Relaxed surfaces of ThMnB4 (Pbam)

Miller indices refer to the conventional cell with roughly a = 6.0 Å, b = 11.6 Å, c = 3.6 Å. A slab's termination, or an adsorbate's site, needn't be the most stable one. Unless it was free, the lattice is the bulk crystal's, which may come from another functional.

A (211) slab (80 B, 20 Mn and 20 Th atoms, net moment 0.2 μB), relaxed in r2SCAN:
120
Lattice="9.4684 0 0 2.7876 11.9882 0 0 0 25.964" pbc="T T F"
B 4.453 1.527 8.041
B 8.32 5.949 8.018
B 8.165 7.577 8.032
B 7.489 11.911 8.014
Mn 2.414 0.407 8.122
Th 7.186 1.19 8.067
Mn 6.155 6.466 8.133
Th 10.946 7.139 8.062
B 3.855 5.868 8.17
B 2.79 11.932 8.211
B 3.399 9.049 8.347
B 9.141 3.137 8.368
Th 2.505 3.524 8.501
Th 6.241 9.491 8.539
B 0.42 1.549 8.711
B 4.171 7.503 8.707
B 9.419 4.79 8.758
Mn 10.979 10.187 8.767
B 3.74 10.665 8.792
B 5.204 2.933 8.931
Mn 7.219 4.17 8.857
B 4.889 4.66 8.854
B 8.948 8.968 8.886
B 8.639 10.78 8.861
B 1.631 1.199 10.12
B 5.374 7.265 10.129
B 10.597 5.363 10.182
B 5.713 5.489 10.169
B 4.715 11.36 10.151
B 9.614 11.476 10.194
Mn 3.399 5.973 10.336
B 10.147 8.65 10.309
B 6.399 2.701 10.386
Mn 11.934 11.969 10.381
Th 4.393 0.705 10.544
Th 8.155 6.704 10.555
B 7.157 1.064 10.937
B 10.901 7.021 10.888
Th 9.138 3.025 10.988
Mn 4.432 3.751 11.031
Th 3.429 9.021 10.975
Mn 8.163 9.76 10.981
B 2.099 4.233 11.122
B 6.681 4.373 11.137
B 10.464 10.242 11.062
B 2.411 2.499 11.222
B 6.155 8.55 11.239
B 5.836 10.346 11.233
B 8.305 0.721 12.382
B 2.937 5.054 12.399
B 2.593 6.783 12.353
B 11.406 10.916 12.397
B 7.791 4.886 12.597
Mn 10.106 5.525 12.569
B 6.785 11.002 12.582
Mn 9.129 11.502 12.602
B 3.578 2.294 12.657
B 7.321 8.237 12.651
Th 1.596 0.264 12.775
Th 5.356 6.264 12.767
Th 6.324 2.556 13.197
Th 10.084 8.556 13.189
B 4.358 0.583 13.313
B 8.102 6.526 13.307
Mn 1.573 3.295 13.395
B 3.888 3.934 13.367
Mn 5.338 9.306 13.362
B 7.682 9.806 13.382
B 9.086 2.037 13.611
B 8.742 3.766 13.565
B 3.375 8.099 13.582
B 3.061 9.892 13.567
B 5.525 0.269 14.725
B 9.268 6.321 14.742
B 8.631 10.462 14.731
B 4.998 4.447 14.827
B 9.581 4.587 14.842
Mn 7.247 5.068 14.933
B 4.003 10.566 14.902
Th 2.542 5.795 14.976
B 4.522 7.756 15.027
Mn 6.304 11.048 14.983
Th 11.038 11.787 14.989
B 0.778 1.799 15.076
Th 3.524 2.116 15.409
Th 7.287 8.115 15.42
Mn 8.28 2.847 15.628
B 5.28 6.119 15.578
Mn 2.533 8.839 15.583
B 1.532 0.17 15.655
B 6.305 1.555 15.835
B 5.967 3.331 15.795
B 1.082 3.457 15.782
B 10.048 7.621 15.844
B 4.853 9.332 15.77
B 9.752 9.448 15.813
B 6.475 5.887 17.033
B 6.791 4.16 17.11
Mn 4.461 4.65 17.107
B 5.828 10.028 17.103
B 5.519 11.84 17.078
B 2.26 4.029 17.206
B 10.727 10.143 17.172
Mn 3.488 10.621 17.197
B 7.509 1.316 17.257
B 1.791 7.27 17.253
Th 8.225 11.317 17.425
Th 9.175 5.296 17.463
B 2.538 5.683 17.596
B 11.068 11.759 17.617
Mn 5.524 2.354 17.831
B 7.825 2.952 17.794
Mn 9.265 8.413 17.842
B 2.209 8.876 17.753
B 3.515 1.242 17.932
Th 0.733 1.681 17.902
B 3.359 2.871 17.946
B 7.226 7.293 17.923
Th 4.494 7.63 17.897
B 6.978 8.897 17.95

A (041) slab (80 B, 20 Mn and 20 Th atoms), relaxed in r2SCAN:
120
Lattice="6.0714 0 0 0 18.6935 0 0 0 25.9749" pbc="T T F"
B 0.054 9.304 8.028
B 4.489 9.289 8.011
B 4.617 18.636 8.011
B 2.981 18.651 8.028
Th 3.775 2.615 8.07
Mn 5.319 7.144 8.141
Th 5.332 11.961 8.069
Mn 3.788 16.491 8.141
B 5.387 4.672 8.222
B 3.72 14.019 8.221
B 2.239 4.843 8.363
B 0.797 14.19 8.362
Th 2.271 7.706 8.544
Th 0.764 17.053 8.544
B 3.879 5.333 8.707
B 5.228 14.68 8.706
Mn 0.794 3.137 8.78
B 0.707 5.42 8.802
Mn 2.242 12.484 8.779
B 2.328 14.766 8.802
B 1.684 0.941 8.907
B 5.923 0.916 8.871
B 1.352 10.288 8.906
B 3.184 10.263 8.871
B 4.37 6.467 10.111
B 4.737 15.814 10.11
B 5.39 1.995 10.204
B 0.168 6.506 10.163
B 3.717 11.342 10.203
B 2.868 15.853 10.163
B 2.175 2.073 10.335
B 0.86 11.42 10.334
Mn 5.295 4.372 10.402
Mn 3.812 13.718 10.402
Th 5.322 9.143 10.546
Th 3.785 18.49 10.546
B 3.889 2.564 10.92
B 5.218 11.911 10.92
Mn 0.771 0.278 10.992
Th 2.285 4.831 10.987
Mn 2.265 9.625 10.992
Th 0.751 14.178 10.987
B 0.668 2.634 11.078
B 2.368 11.981 11.078
B 3.183 7.433 11.219
B 5.925 16.78 11.219
B 1.348 7.462 11.263
B 1.687 16.808 11.262
B 4.371 3.632 12.371
B 0.143 3.679 12.412
B 2.893 13.026 12.412
B 4.736 12.979 12.371
Mn 5.287 1.51 12.619
B 3.698 8.478 12.566
Mn 3.821 10.856 12.619
B 5.409 17.825 12.566
B 0.889 8.558 12.668
B 2.146 17.905 12.668
Th 5.312 6.3 12.786
Th 3.795 15.646 12.786
Th 2.276 1.973 13.189
Th 0.759 11.32 13.189
B 5.182 9.062 13.307
B 3.925 18.408 13.307
Mn 2.251 6.763 13.356
B 2.374 9.142 13.409
Mn 0.785 16.11 13.356
B 0.662 18.488 13.409
B 1.335 4.641 13.604
B 3.178 4.594 13.563
B 5.929 13.941 13.563
B 1.7 13.988 13.604
B 4.384 0.811 14.712
B 4.723 10.158 14.712
B 0.147 0.84 14.756
B 2.889 10.187 14.756
B 3.704 5.639 14.897
B 5.404 14.985 14.897
Th 5.321 3.442 14.988
Mn 3.807 7.995 14.983
Th 3.787 12.789 14.988
Mn 5.3 17.342 14.983
B 0.853 5.708 15.055
B 2.182 15.055 15.054
Th 0.749 8.477 15.429
Th 2.287 17.823 15.429
Mn 2.259 3.901 15.573
B 5.211 6.2 15.641
Mn 0.777 13.248 15.573
B 3.896 15.547 15.64
B 3.203 1.766 15.812
B 2.354 6.278 15.772
B 5.904 11.113 15.812
B 0.681 15.625 15.771
B 1.334 1.806 15.865
B 1.701 11.153 15.864
B 4.719 7.332 17.069
B 2.887 7.357 17.104
B 0.149 16.704 17.104
B 4.388 16.679 17.068
B 3.743 2.853 17.173
Mn 3.83 5.135 17.196
B 5.364 12.2 17.173
Mn 5.277 14.482 17.195
B 0.843 2.94 17.269
B 2.192 12.286 17.268
Th 5.307 0.566 17.431
Th 3.8 9.913 17.431
B 5.275 3.43 17.613
B 3.832 12.777 17.612
Mn 2.283 1.129 17.834
B 2.351 3.6 17.754
Mn 0.753 10.476 17.834
B 0.685 12.947 17.753
Th 0.74 5.658 17.905
B 6.018 8.315 17.947
Th 2.296 15.005 17.905
B 3.09 17.662 17.947
B 1.582 8.33 17.964
B 1.454 17.677 17.964

A (010) slab (16 B, 4 Mn and 4 Th atoms), relaxed in r2SCAN:
24
Lattice="3.6328 0 0 0 6.0714 0 0 0 25.9319" pbc="T T F"
B 1.816 0.05 7.987
B 1.816 1.721 7.989
Th 0 3.743 8.153
Mn 0 0.778 9.005
B 1.816 5.355 9.497
B 1.816 2.196 9.693
B 1.816 3.864 10.383
B 1.816 0.655 10.57
Mn 0 5.262 11.032
Th 0 2.258 11.777
B 1.816 4.357 12.18
B 1.816 0.118 12.257
B 1.816 3.154 13.675
B 1.816 1.322 13.752
Th 0 5.294 14.155
Mn 0 2.226 14.9
B 1.816 3.69 15.362
B 1.816 0.829 15.549
B 1.816 5.231 16.239
B 1.816 2.319 16.435
Mn 0 3.814 16.927
Th 0 0.707 17.779
B 1.816 3.085 17.945
B 1.816 4.756 17.943

A (110) slab (32 B, 8 Mn and 8 Th atoms, net moment 1.2 μB), relaxed in r2SCAN:
48
Lattice="3.6328 0 0 0 13.2345 0 0 0 26.1454" pbc="T T F"
Th 0 7.507 7.84
B 1.816 5.481 7.988
B 1.816 3.839 8.362
B 1.816 9.379 8.769
Th 0 1.507 9.06
Mn 0 4.766 9.194
B 1.816 10.98 9.388
B 1.816 12.703 9.368
B 1.816 6.297 9.566
B 1.816 8.082 9.923
B 1.816 3.381 9.996
Mn 0 9.553 10.142
Mn 0 12.052 10.577
B 1.816 4.963 10.735
B 1.816 0.285 10.911
B 1.816 2.104 11.196
B 1.816 10.652 11.168
Mn 0 3.619 11.503
Th 0 6.799 11.609
B 1.816 8.911 11.554
B 1.816 12.148 12.121
B 1.816 4.819 12.485
B 1.816 3.021 12.837
Th 0 0.853 12.939
Th 0 10.288 13.206
B 1.816 8.12 13.308
B 1.816 6.322 13.66
B 1.816 12.227 14.024
Th 0 4.342 14.536
B 1.816 2.23 14.591
Mn 0 7.522 14.643
B 1.816 9.037 14.95
B 1.816 0.489 14.978
B 1.816 10.856 15.234
B 1.816 6.178 15.41
Mn 0 12.324 15.568
Mn 0 1.588 16.004
B 1.816 7.76 16.149
B 1.816 3.059 16.222
B 1.816 4.844 16.579
B 1.816 0.161 16.758
B 1.816 11.672 16.778
Mn 0 6.375 16.951
Th 0 9.633 17.086
B 1.816 1.762 17.376
B 1.816 7.302 17.783
B 1.816 5.66 18.157
Th 0 3.634 18.306
